Relaxed structures: Fm-3m Pd(100) on Pm-3m BaSnO3(100)

9 cells of Pd(100) on 4 of BaSnO3(100), with [01-1] along [010]; the film is strained by −0.2% and −0.2% in the plane and +0.5% along its normal. The learned potential PET-MAD placed the film on the substrate, for up to three pairs of terminations. DFT then relaxed up to 6 Å on each side of the interface, with the rest of the substrate held and the rest of the film rigid, and the same atoms of each slab alone.

The interface (Ba20O60Pd54Sn20), relaxed in r2SCAN+rVV10:
154
Lattice="8.2465 0 0 0 8.2465 0 0 0 44.8" pbc="T T F"
O 2.059 2.06 7.149
O 6.182 2.06 7.149
O 2.059 6.183 7.149
O 6.182 6.183 7.149
Ba 0.001 4.122 7.274
Ba 4.125 4.122 7.274
Ba 0.001 8.245 7.274
Ba 4.125 8.245 7.274
O 0 2.06 9.21
Sn 2.061 2.059 9.188
O 4.123 2.06 9.21
Sn 6.184 2.059 9.188
O 2.062 4.122 9.21
O 6.185 4.122 9.21
O 0 6.183 9.21
Sn 2.061 6.183 9.188
O 4.123 6.183 9.21
Sn 6.184 6.183 9.188
O 2.062 8.245 9.21
O 6.185 8.245 9.21
O 2.061 2.062 11.259
O 6.184 2.062 11.259
Ba 4.121 4.12 11.288
Ba 8.244 4.12 11.288
O 2.061 6.185 11.259
O 6.184 6.185 11.259
Ba 4.121 8.244 11.288
Ba 8.244 8.244 11.288
O 2.062 0 13.322
O 6.185 0 13.322
O 0 2.062 13.322
Sn 2.062 2.062 13.322
O 4.123 2.062 13.322
Sn 6.185 2.062 13.322
O 2.062 4.123 13.322
O 6.185 4.123 13.322
O 0 6.185 13.322
Sn 2.062 6.185 13.322
O 4.123 6.185 13.322
Sn 6.185 6.185 13.322
Ba 0 0 15.384
Ba 4.123 0 15.384
O 2.062 2.062 15.384
O 6.185 2.062 15.384
Ba 0 4.123 15.384
Ba 4.123 4.123 15.384
O 2.062 6.185 15.384
O 6.185 6.185 15.384
O 2.062 0 17.446
O 6.185 0 17.446
O 0 2.062 17.446
Sn 2.062 2.062 17.446
O 4.123 2.062 17.446
Sn 6.185 2.062 17.446
O 2.062 4.123 17.446
O 6.185 4.123 17.446
O 0 6.185 17.446
Sn 2.062 6.185 17.446
O 4.123 6.185 17.446
Sn 6.185 6.185 17.446
Ba 0 0 19.507
Ba 4.123 0 19.507
O 2.062 2.062 19.507
O 6.185 2.062 19.507
Ba 0 4.123 19.507
Ba 4.123 4.123 19.507
O 2.062 6.185 19.507
O 6.185 6.185 19.507
O 2.062 4.124 21.499
O 6.185 4.123 21.531
O 2.062 0 21.607
O 6.185 0 21.576
O 0 2.059 21.569
Sn 2.062 2.075 21.567
O 4.123 2.059 21.572
Sn 6.185 2.07 21.563
O 0.001 6.188 21.571
Sn 2.062 6.172 21.567
O 4.123 6.188 21.569
Sn 6.185 6.177 21.564
Ba 4.133 0 23.595
Ba 8.237 0.001 23.596
O 2.059 2.236 23.631
O 6.188 2.168 23.625
O 2.063 6.012 23.63
O 6.183 6.08 23.626
Ba 4.136 4.124 23.656
Ba 8.235 4.124 23.656
O 2.062 0.001 25.295
O 6.185 0.001 25.348
O 0.004 2.033 25.648
O 4.121 2.036 25.639
O 0.003 6.213 25.64
O 4.12 6.214 25.646
Sn 2.063 2.013 25.662
Sn 6.185 2.009 25.673
O 6.186 4.124 25.728
Sn 2.061 6.235 25.662
Sn 6.185 6.238 25.673
O 2.062 4.124 25.965
Pd 0.626 1.395 27.867
Pd 3.492 1.395 27.869
Pd 0.664 4.129 27.923
Pd 3.458 4.128 27.923
Pd 6.184 4.129 27.883
Pd 0.63 6.863 27.868
Pd 3.495 6.862 27.867
Pd 6.183 1.369 28.148
Pd 6.185 6.892 28.146
Pd 2.061 0.006 29.796
Pd 2.06 2.736 29.877
Pd 4.791 2.788 29.941
Pd 7.577 2.788 29.941
Pd 2.062 5.522 29.877
Pd 4.792 5.47 29.939
Pd 7.577 5.471 29.94
Pd 4.751 0.005 29.99
Pd 7.617 0.006 29.989
Pd 0.707 1.384 31.875
Pd 3.414 1.384 31.874
Pd 6.184 1.39 31.872
Pd 0.703 4.13 31.872
Pd 3.419 4.13 31.872
Pd 6.184 4.13 31.896
Pd 0.708 6.875 31.874
Pd 3.414 6.875 31.875
Pd 6.184 6.869 31.872
Pd 2.061 0.006 33.817
Pd 4.81 0.006 33.817
Pd 7.559 0.006 33.817
Pd 2.061 2.755 33.817
Pd 4.81 2.755 33.817
Pd 7.559 2.755 33.817
Pd 2.061 5.504 33.817
Pd 4.81 5.504 33.817
Pd 7.559 5.504 33.817
Pd 0.686 1.379 35.757
Pd 3.435 1.379 35.757
Pd 6.184 1.379 35.757
Pd 0.686 4.128 35.757
Pd 3.435 4.128 35.757
Pd 6.184 4.128 35.757
Pd 0.686 6.877 35.757
Pd 3.435 6.877 35.757
Pd 6.184 6.877 35.757
Pd 2.061 0.006 37.684
Pd 4.81 0.006 37.684
Pd 7.559 0.006 37.684
Pd 2.061 2.754 37.684
Pd 4.81 2.754 37.684
Pd 7.559 2.754 37.684
Pd 2.061 5.503 37.684
Pd 4.81 5.503 37.684
Pd 7.559 5.503 37.684

The strained slab of Fm-3m Pd(100) alone (Pd54), relaxed in r2SCAN+rVV10:
54
Lattice="8.2465 0 0 0 8.2465 0 0 0 23.04" pbc="T T F"
Pd 0.687 1.386 6.685
Pd 3.438 1.389 6.685
Pd 6.185 1.384 6.685
Pd 0.692 4.133 6.684
Pd 3.442 4.137 6.683
Pd 6.191 4.133 6.684
Pd 0.686 6.883 6.683
Pd 3.435 6.887 6.685
Pd 6.183 6.88 6.686
Pd 2.058 0.011 8.612
Pd 4.807 0.01 8.612
Pd 7.556 0.009 8.612
Pd 2.064 2.761 8.612
Pd 4.812 2.76 8.613
Pd 7.56 2.757 8.612
Pd 2.059 5.509 8.612
Pd 4.808 5.507 8.613
Pd 7.558 5.506 8.613
Pd 0.686 1.383 10.553
Pd 3.435 1.386 10.552
Pd 6.183 1.383 10.553
Pd 0.686 4.132 10.551
Pd 3.434 4.134 10.553
Pd 6.183 4.132 10.552
Pd 0.683 6.881 10.552
Pd 3.432 6.884 10.552
Pd 6.18 6.881 10.552
Pd 2.059 0.009 12.49
Pd 4.808 0.009 12.49
Pd 7.557 0.009 12.49
Pd 2.059 2.758 12.49
Pd 4.808 2.758 12.49
Pd 7.557 2.758 12.49
Pd 2.059 5.506 12.49
Pd 4.808 5.506 12.49
Pd 7.557 5.506 12.49
Pd 0.684 1.382 14.429
Pd 3.433 1.382 14.429
Pd 6.182 1.382 14.429
Pd 0.684 4.131 14.429
Pd 3.433 4.131 14.429
Pd 6.182 4.131 14.429
Pd 0.684 6.88 14.429
Pd 3.433 6.88 14.429
Pd 6.182 6.88 14.429
Pd 2.06 0.008 16.357
Pd 4.809 0.008 16.357
Pd 7.557 0.008 16.357
Pd 2.06 2.757 16.357
Pd 4.809 2.757 16.357
Pd 7.557 2.757 16.357
Pd 2.06 5.506 16.357
Pd 4.809 5.506 16.357
Pd 7.557 5.506 16.357

The interface (Ba20O60Pd54Sn20), relaxed in r2SCAN+rVV10:
154
Lattice="8.2465 0 0 0 8.2465 0 0 0 44.8" pbc="T T F"
Sn 2.06 2.06 7.081
O 4.122 2.059 7.063
Sn 6.183 2.06 7.081
O 8.245 2.059 7.063
O 2.064 4.122 7.063
O 6.187 4.122 7.063
Sn 2.06 6.184 7.081
O 4.122 6.182 7.063
Sn 6.183 6.184 7.081
O 8.245 6.182 7.063
O 2.064 8.245 7.063
O 6.187 8.245 7.063
O 2.062 2.061 9.107
O 6.185 2.061 9.107
Ba 4.122 4.12 9.054
Ba 8.245 4.12 9.054
O 2.062 6.184 9.107
O 6.185 6.184 9.107
Ba 4.122 8.243 9.054
Ba 8.245 8.243 9.054
O 0.001 2.061 11.164
Sn 2.062 2.06 11.169
O 4.124 2.061 11.164
Sn 6.186 2.06 11.169
O 2.064 4.122 11.164
O 6.187 4.122 11.164
O 0.001 6.184 11.164
Sn 2.062 6.183 11.169
O 4.124 6.184 11.164
Sn 6.186 6.183 11.169
O 2.064 8.245 11.164
O 6.187 8.245 11.164
Ba 0 0 13.224
Ba 4.123 0 13.224
O 2.062 2.062 13.224
O 6.185 2.062 13.224
Ba 0 4.123 13.224
Ba 4.123 4.123 13.224
O 2.062 6.185 13.224
O 6.185 6.185 13.224
O 2.062 0 15.286
O 6.185 0 15.286
O 0 2.062 15.286
Sn 2.062 2.062 15.286
O 4.123 2.062 15.286
Sn 6.185 2.062 15.286
O 2.062 4.123 15.286
O 6.185 4.123 15.286
O 0 6.185 15.286
Sn 2.062 6.185 15.286
O 4.123 6.185 15.286
Sn 6.185 6.185 15.286
Ba 0 0 17.347
Ba 4.123 0 17.347
O 2.062 2.062 17.347
O 6.185 2.062 17.347
Ba 0 4.123 17.347
Ba 4.123 4.123 17.347
O 2.062 6.185 17.347
O 6.185 6.185 17.347
O 2.062 0 19.409
O 6.185 0 19.409
O 0 2.062 19.409
Sn 2.062 2.062 19.409
O 4.123 2.062 19.409
Sn 6.185 2.062 19.409
O 2.062 4.123 19.409
O 6.185 4.123 19.409
O 0 6.185 19.409
Sn 2.062 6.185 19.409
O 4.123 6.185 19.409
Sn 6.185 6.185 19.409
Ba 0 4.124 21.436
Ba 0 0.001 21.451
Ba 4.123 0 21.455
O 2.078 2.046 21.468
O 6.168 2.046 21.468
Ba 4.123 4.124 21.451
O 2.078 6.202 21.468
O 6.168 6.202 21.468
O 2.07 0.001 23.547
O 6.176 0.001 23.547
O -0.001 2.051 23.46
Sn 2.061 2.063 23.538
O 4.123 2.054 23.547
Sn 6.185 2.063 23.538
O 2.073 4.124 23.461
O 6.173 4.124 23.461
O 0 6.197 23.461
Sn 2.061 6.185 23.538
O 4.123 6.194 23.547
Sn 6.185 6.185 23.538
Ba 0 4.125 25.361
Ba 0 0.001 25.476
Ba 4.123 0.001 25.506
Ba 4.123 4.124 25.476
O 2.015 2.109 25.605
O 6.231 2.109 25.605
O 2.015 6.14 25.604
O 6.231 6.14 25.605
Pd 1.484 2.641 27.731
Pd 6.758 2.641 27.731
Pd 1.484 5.614 27.731
Pd 6.758 5.614 27.73
Pd 1.399 0.005 28.213
Pd 6.842 0.005 28.213
Pd 4.121 2.727 28.213
Pd 4.121 5.53 28.212
Pd 4.12 0.006 28.323
Pd 8.244 4.128 29.597
Pd 8.244 1.483 29.969
Pd 2.642 4.129 29.969
Pd 5.6 4.129 29.969
Pd 8.244 6.772 29.969
Pd 2.705 1.421 30.105
Pd 5.537 1.421 30.104
Pd 2.705 6.836 30.104
Pd 5.537 6.836 30.104
Pd 1.342 0.005 31.959
Pd 4.121 0.005 31.992
Pd 6.899 0.005 31.959
Pd 1.34 2.786 31.958
Pd 4.121 2.784 31.959
Pd 6.902 2.786 31.958
Pd 1.34 5.471 31.958
Pd 4.121 5.473 31.959
Pd 6.902 5.471 31.958
Pd 2.746 1.38 33.907
Pd 5.495 1.38 33.907
Pd 8.244 1.38 33.907
Pd 2.746 4.128 33.907
Pd 5.495 4.128 33.907
Pd 8.244 4.128 33.907
Pd 2.746 6.877 33.907
Pd 5.495 6.877 33.907
Pd 8.244 6.877 33.907
Pd 1.371 0.004 35.846
Pd 4.12 0.004 35.846
Pd 6.869 0.004 35.846
Pd 1.371 2.753 35.846
Pd 4.12 2.753 35.846
Pd 6.869 2.753 35.846
Pd 1.371 5.502 35.846
Pd 4.12 5.502 35.846
Pd 6.869 5.502 35.846
Pd 2.747 1.379 37.774
Pd 5.495 1.379 37.774
Pd 8.244 1.379 37.774
Pd 2.747 4.128 37.774
Pd 5.495 4.128 37.774
Pd 8.244 4.128 37.774
Pd 2.747 6.877 37.774
Pd 5.495 6.877 37.774
Pd 8.244 6.877 37.774
